Relaxed point defects in BaSiSe3 (Pnma)

Each is one defect in a periodic cell, named by the atoms that it adds and removes. Nearby atoms may have rearranged, and its site needn't be the most stable one. Unless it was free, the lattice is the bulk crystal's, which may come from another functional.

Ag in place of one Ba atom (AgBa15Se48Si16, charge -1), relaxed in r2SCAN:
80
Lattice="0 0 -12.8746 12.2534 0 -6.4373 0 -14.2876 0" pbc="T T T"
Si 11.569 -10.706 -16.755
Se 9.219 -10.683 -16.454
Ba 9.27 -14.186 -16.261
Ba 9.167 -7.11 -16.094
Se 6.047 -12.702 -16.014
Se 6.054 -8.686 -15.98
Se 12.175 -8.656 -16.027
Se 12.21 -12.612 -15.81
Se 9.165 -3.527 -15.747
Si 6.835 -3.537 -15.443
Si 3.803 -3.59 -13.579
Si 9.866 -3.528 -13.53
Se 6.123 -3.573 -13.233
Se 12.201 -3.549 -13.182
Se 9.154 -12.667 -13.052
Se 3.105 -12.68 -12.956
Se 3.001 -8.689 -12.969
Se 9.132 -8.665 -12.986
Ba 6.217 -14.191 -12.865
Ba 6.115 -7.119 -12.884
Ba 12.245 -7.119 -12.921
Ba 12.232 -14.195 -12.808
Se 3.102 -5.555 -12.776
Se 9.229 -5.552 -12.783
Se 3.254 -1.537 -12.807
Se 9.244 -1.528 -12.739
Se 0.053 -10.789 -12.507
Se 6.175 -10.677 -12.537
Si 2.379 -10.72 -12.198
Si 8.508 -10.691 -12.228
Ag 0.85 -1.912 -12.012
Si 11.565 -10.731 -10.364
Si 5.445 -10.692 -10.328
Se 3.112 -10.655 -9.991
Se 9.232 -10.709 -10.031
Ba 2.981 -14.133 -9.761
Se 6.14 -5.56 -9.77
Se 0.042 -5.534 -9.772
Se 6.167 -1.527 -9.757
Ba 9.184 -7.163 -9.683
Ba 3.055 -7.104 -9.665
Se 6.081 -12.694 -9.553
Se 12.191 -12.728 -9.604
Se 6.079 -8.676 -9.563
Se 12.191 -8.727 -9.551
Se 0.017 -1.517 -9.644
Ba 9.305 -0.064 -9.455
Se 9.106 -3.604 -9.332
Se 3.003 -3.528 -9.295
Si 6.776 -3.545 -9.004
Si 0.682 -3.559 -8.93
Si 9.794 -3.6 -7.123
Si 3.736 -3.526 -7.089
Se 12.14 -3.871 -6.931
Se 6.069 -3.545 -6.788
Se 3.003 -12.689 -6.558
Se 3.006 -8.668 -6.556
Se 9.101 -8.723 -6.576
Se 9.101 -12.718 -6.517
Ba 6.082 -14.262 -6.429
Ba 12.196 -7.338 -6.43
Ba 6.111 -7.118 -6.446
Se 3.106 -5.553 -6.346
Se 9.188 -5.619 -6.337
Se 9.256 -1.598 -6.344
Se 3.095 -1.535 -6.296
Se 6.119 -10.661 -6.093
Se 0.033 -10.645 -6.131
Si 2.361 -10.684 -5.791
Si 8.456 -10.725 -5.78
Si 5.404 -10.691 -3.892
Se 3.07 -10.678 -3.575
Se 0.068 -5.624 -3.464
Se 0.038 -1.634 -3.408
Se 6.182 -5.55 -3.337
Se 6.188 -1.524 -3.311
Ba 3.042 -7.148 -3.231
Ba 2.945 -14.247 -3.065
Se 3.038 -3.571 -2.898
Si 0.686 -3.617 -2.674

Ag in place of one Ba atom (AgBa15Se48Si16, charge +1), relaxed in r2SCAN:
80
Lattice="0 0 -12.8746 12.2534 0 -6.4373 0 -14.2876 0" pbc="T T T"
Ba 12.236 -7.565 -19.259
Si 11.559 -10.727 -16.717
Se 9.212 -10.705 -16.43
Ba 9.223 -14.143 -16.088
Ba 9.166 -7.095 -16.095
Se 12.162 -8.655 -16.038
Se 6.077 -8.645 -16.003
Se 6.03 -12.655 -15.947
Se 12.209 -12.602 -15.726
Se 9.13 -3.504 -15.747
Si 6.794 -3.487 -15.434
Si 3.68 -3.665 -13.607
Si 9.843 -3.519 -13.549
Se 12.19 -3.48 -13.254
Se 5.975 -3.426 -13.226
Se 3.027 -8.839 -13.014
Se 9.133 -8.681 -13.012
Ba 12.251 -7.17 -12.98
Se 9.114 -12.694 -12.927
Ba 6.119 -7.164 -12.897
Se 3.082 -5.711 -12.947
Ba 6.153 -14.165 -12.812
Ba 12.209 -14.132 -12.762
Se 3.033 -12.854 -12.847
Se 9.231 -5.549 -12.808
Se 9.206 -1.539 -12.727
Se 2.843 -1.827 -12.574
Se 0.054 -10.901 -12.465
Se 6.159 -10.66 -12.514
Si 2.386 -10.823 -12.16
Si 8.487 -10.668 -12.192
Ag 0.304 -2.059 -12.153
Si 5.435 -10.662 -10.301
Si 11.558 -10.646 -10.338
Se 3.109 -10.671 -9.957
Se 9.223 -10.62 -9.996
Se 0.052 -5.491 -9.878
Se 6.168 -5.511 -9.792
Ba 3.068 -7.092 -9.686
Ba 9.165 -7.14 -9.724
Se 0.097 -1.488 -9.659
Se 6.152 -1.472 -9.727
Ba 3.016 -14.121 -9.645
Se 6.066 -8.636 -9.562
Se 12.192 -8.618 -9.584
Ba 9.254 -14.138 -9.536
Se 6.103 -12.648 -9.511
Se 12.185 -12.619 -9.527
Se 3.056 -3.541 -9.283
Se 9.101 -3.405 -9.33
Si 0.736 -3.57 -8.976
Si 6.761 -3.503 -8.993
Si 9.954 -3.741 -7.247
Si 3.773 -3.526 -7.067
Se 6.129 -3.514 -6.765
Se 9.132 -8.85 -6.614
Se 3.021 -8.683 -6.58
Se 2.969 -12.696 -6.48
Ba 6.133 -7.165 -6.453
Se 9.282 -5.705 -6.453
Ba 5.963 -14.141 -6.377
Se 9.067 -12.881 -6.426
Se 3.145 -5.564 -6.352
Se 3.08 -1.552 -6.287
Se 6.125 -10.681 -6.075
Se 0.023 -10.615 -6.107
Se 10.034 -1.784 -6.128
Si 8.461 -10.819 -5.755
Si 2.352 -10.661 -5.761
Si 5.407 -10.657 -3.87
Se 3.071 -10.625 -3.551
Se 0.106 -5.501 -3.643
Se 0.042 -1.506 -3.427
Ba 3.069 -7.145 -3.271
Se 6.185 -5.514 -3.309
Se 6.211 -1.47 -3.345
Ba 2.932 -14.132 -3.061
Se 3.128 -3.452 -2.982
Si 0.806 -3.502 -2.944
Se 0.045 -4.052 -0.796

Ag in place of one Ba atom (AgBa15Se48Si16, charge -3), loosely relaxed in r2SCAN:
80
Lattice="0 0 -12.8746 12.2534 0 -6.4373 0 -14.2876 0" pbc="T T T"
Si 11.557 -10.708 -16.74
Se 9.22 -10.693 -16.45
Ba 9.298 -0.135 -16.17
Se 6.048 -12.709 -16.007
Se 6.069 -8.664 -15.992
Se 12.161 -8.652 -16.021
Ba 9.204 -6.83 -16.022
Se 6.108 -5.502 -15.966
Se 9.347 -3.513 -15.868
Se 6.1 -1.566 -15.933
Se 12.217 -12.62 -15.812
Si 5.888 -3.54 -14.813
Si 3.737 -3.597 -14.018
Si 9.914 -3.516 -13.743
Se 9.167 -12.653 -13.032
Se 9.132 -8.663 -12.965
Se 3.11 -5.513 -12.99
Se 3.29 -1.604 -13
Se 3.104 -12.691 -12.947
Se 3.015 -8.681 -12.94
Ba 6.194 -6.901 -12.872
Se 9.405 -5.573 -12.876
Se 9.417 -1.468 -12.878
Ba 6.293 -0.11 -12.854
Se 6.591 -3.548 -12.71
Se 0.057 -10.769 -12.492
Se 6.174 -10.694 -12.514
Si 2.389 -10.723 -12.193
Si 8.504 -10.685 -12.215
Ag 0.947 -1.95 -12.083
Si 11.586 -10.733 -10.35
Si 5.458 -10.701 -10.313
Se 3.123 -10.67 -9.982
Se 9.25 -10.708 -10.015
Se 12.125 -5.681 -9.922
Se 12.085 -1.579 -9.889
Ba 3.028 -14.147 -9.8
Se 0.175 -5.556 -9.841
Ba 9.174 -7.196 -9.719
Ba 3.089 -7.125 -9.714
Se 6.13 -5.603 -9.663
Se 0.151 -1.496 -9.716
Se 6.142 -1.497 -9.655
Se 12.204 -12.726 -9.594
Se 6.096 -12.684 -9.494
Se 6.093 -8.701 -9.52
Se 12.214 -8.746 -9.524
Ba 9.252 -0.005 -9.493
Se 9.046 -3.604 -9.337
Se 3.071 -3.54 -9.322
Si 0.737 -3.557 -8.969
Si 6.741 -3.549 -8.953
Si 9.733 -3.599 -7.124
Si 3.743 -3.533 -7.103
Se 12.07 -3.834 -7.001
Se 0.031 -3.548 -6.801
Se 6.062 -3.552 -6.729
Se 3.036 -12.674 -6.574
Se 3.039 -8.686 -6.585
Se 9.123 -8.742 -6.599
Se 9.123 -12.738 -6.509
Ba 0.044 -7.108 -6.502
Ba 0.027 -14.189 -6.377
Ba 12.201 -7.307 -6.428
Ba 6.123 -7.149 -6.377
Se 3.13 -5.58 -6.377
Se 9.194 -1.591 -6.355
Ba 6.095 -14.264 -6.348
Se 9.153 -5.633 -6.347
Se 3.119 -1.514 -6.345
Se 6.152 -10.674 -6.088
Se 0.055 -10.64 -6.12
Si 2.387 -10.682 -5.788
Si 8.492 -10.737 -5.776
Si 5.439 -10.685 -3.883
Se 3.091 -10.673 -3.581
Ba 3.056 -7.08 -3.2
Se 2.674 -3.565 -3.215
Ba 2.957 -0.017 -3.069
Si 0.44 -3.612 -2.812

Ag in place of one Ba atom (AgBa15Se48Si16, charge -2, atomic moments summing to 0.5 μB), relaxed in r2SCAN:
80
Lattice="0 0 -12.8746 12.2534 0 -6.4373 0 -14.2876 0" pbc="T T T"
Si 11.558 -10.7 -16.753
Se 9.21 -10.677 -16.442
Ba 9.255 -14.218 -16.229
Ba 9.166 -7.075 -16.074
Se 6.168 -5.518 -16.087
Se 6.023 -12.705 -16.008
Se 6.036 -8.668 -15.985
Se 12.166 -8.651 -16.021
Se 6.164 -1.549 -16.04
Se 12.198 -12.618 -15.825
Se 9.159 -3.525 -15.736
Si 6.835 -3.537 -15.221
Si 4.042 -3.618 -13.771
Si 9.903 -3.525 -13.547
Se 12.243 -3.533 -13.223
Se 9.155 -12.66 -13.047
Se 2.997 -8.69 -12.967
Se 9.133 -8.675 -12.979
Se 6.383 -3.578 -12.973
Ba 6.231 -14.245 -12.862
Se 3.073 -12.701 -12.946
Ba 6.134 -7.07 -12.889
Se 3.178 -5.531 -12.868
Se 3.371 -1.6 -12.875
Ba 12.249 -14.178 -12.798
Se 9.316 -5.578 -12.81
Se 9.315 -1.499 -12.768
Se 0.036 -10.758 -12.507
Se 6.165 -10.688 -12.527
Si 2.369 -10.724 -12.205
Si 8.497 -10.693 -12.219
Ag 0.988 -1.966 -12.071
Si 11.567 -10.734 -10.353
Si 5.432 -10.694 -10.319
Se 3.1 -10.661 -9.993
Se 9.228 -10.714 -10.022
Se 12.179 -5.665 -9.92
Se 12.143 -1.6 -9.89
Ba 2.985 -14.155 -9.802
Se 0.056 -5.533 -9.803
Ba 9.175 -7.171 -9.689
Ba 3.061 -7.092 -9.726
Se 6.134 -5.569 -9.727
Se 0.033 -1.533 -9.74
Se 6.154 -1.516 -9.717
Se 12.185 -12.731 -9.6
Se 6.073 -12.688 -9.527
Se 6.07 -8.682 -9.548
Se 12.189 -8.739 -9.534
Ba 9.273 -0.048 -9.445
Se 9.076 -3.602 -9.322
Se 3.021 -3.528 -9.317
Si 0.698 -3.552 -8.975
Si 6.76 -3.542 -8.973
Si 9.786 -3.595 -7.116
Si 3.723 -3.526 -7.097
Se 12.122 -3.836 -7.005
Se 6.049 -3.548 -6.757
Se 3.006 -12.675 -6.579
Se 3.014 -8.676 -6.585
Se 9.097 -8.723 -6.572
Se 9.09 -12.723 -6.495
Ba 0.019 -7.132 -6.478
Ba 6.062 -14.259 -6.377
Ba 12.203 -7.287 -6.444
Ba 6.099 -7.118 -6.407
Se 3.103 -5.567 -6.377
Se 9.173 -5.616 -6.328
Se 9.213 -1.603 -6.327
Se 3.088 -1.518 -6.334
Se 6.116 -10.655 -6.085
Se 0.037 -10.64 -6.123
Si 2.369 -10.678 -5.793
Si 8.452 -10.722 -5.768
Si 5.391 -10.685 -3.883
Se 3.061 -10.669 -3.576
Ba 3.025 -7.027 -3.191
Se 2.834 -3.574 -3.055
Ba 2.906 -0.087 -3.018
Si 0.581 -3.614 -2.807

Ag in place of one Ba atom (AgBa15Se48Si16, atomic moments summing to 0.7 μB), relaxed in r2SCAN:
80
Lattice="0 0 -12.8746 12.2534 0 -6.4373 0 -14.2876 0" pbc="T T T"
Se 12.219 -10.272 -18.637
Si 11.492 -10.706 -16.456
Se 9.157 -10.757 -16.336
Ba 9.328 -0.094 -16.28
Ba 9.206 -7.153 -16.054
Se 6.058 -12.806 -15.967
Se 6.072 -8.768 -15.98
Se 12.209 -12.713 -15.893
Se 9.194 -3.644 -15.769
Se 12.171 -8.722 -15.687
Si 6.862 -3.627 -15.455
Si 9.909 -3.626 -13.555
Si 3.809 -3.527 -13.569
Se 12.236 -3.66 -13.215
Se 6.146 -3.634 -13.249
Se 9.163 -12.753 -13.011
Se 2.364 -12.644 -13.048
Se 9.114 -8.744 -12.933
Se 3.007 -8.647 -12.913
Ba 6.134 -7.163 -12.856
Se 3.195 -1.49 -12.87
Ba 6.278 -0.161 -12.938
Se 9.25 -5.62 -12.757
Se 9.283 -1.604 -12.811
Se 3.146 -5.507 -12.732
Se 6.132 -10.784 -12.536
Si 8.484 -10.78 -12.212
Si 2.297 -10.606 -12.104
Si 5.468 -10.774 -10.316
Si 11.542 -10.745 -10.337
Se 3.132 -10.801 -9.973
Se 9.215 -10.773 -10
Se 0.067 -5.621 -9.763
Se 6.187 -5.645 -9.759
Se 0.069 -1.618 -9.77
Se 6.17 -1.628 -9.804
Ba 2.971 -0.064 -9.825
Se 12.183 -12.814 -9.667
Se 6.079 -12.802 -9.576
Ba 3.071 -7.152 -9.598
Ba 9.191 -7.21 -9.63
Ba 9.267 -0.16 -9.618
Se 6.085 -8.767 -9.525
Se 12.203 -8.796 -9.458
Se 9.154 -3.637 -9.361
Se 3.032 -3.632 -9.324
Si 0.697 -3.603 -8.984
Si 6.825 -3.62 -9.019
Si 9.88 -3.522 -7.156
Ag 11.929 -12.468 -7.091
Si 3.767 -3.604 -7.127
Se 6.098 -3.616 -6.808
Se 12.21 -3.434 -6.847
Se 3.035 -12.744 -6.575
Se 9.299 -12.615 -6.591
Se 3.041 -8.734 -6.49
Ba 0.038 -0.107 -6.536
Ba 6.107 -0.083 -6.495
Se 9.16 -8.648 -6.433
Ba 6.137 -7.144 -6.423
Se 3.142 -1.588 -6.371
Se 9.201 -1.52 -6.44
Ba 0.011 -7.157 -6.327
Se 3.126 -5.603 -6.32
Se 9.242 -5.52 -6.331
Se 0.06 -10.756 -6.076
Se 6.229 -10.813 -6.069
Si 2.4 -10.761 -5.754
Si 8.544 -10.673 -5.705
Si 5.446 -10.79 -3.863
Se 0.054 -1.699 -3.578
Se 3.111 -10.778 -3.547
Se 6.231 -1.622 -3.355
Se 0.091 -5.647 -3.278
Se 6.197 -5.637 -3.334
Ba 3.092 -7.191 -3.215
Ba 3.013 -0.125 -3.181
Se 3.049 -3.604 -2.892
Si 0.7 -3.579 -2.596
Ba 0.039 -6.808 -0.049
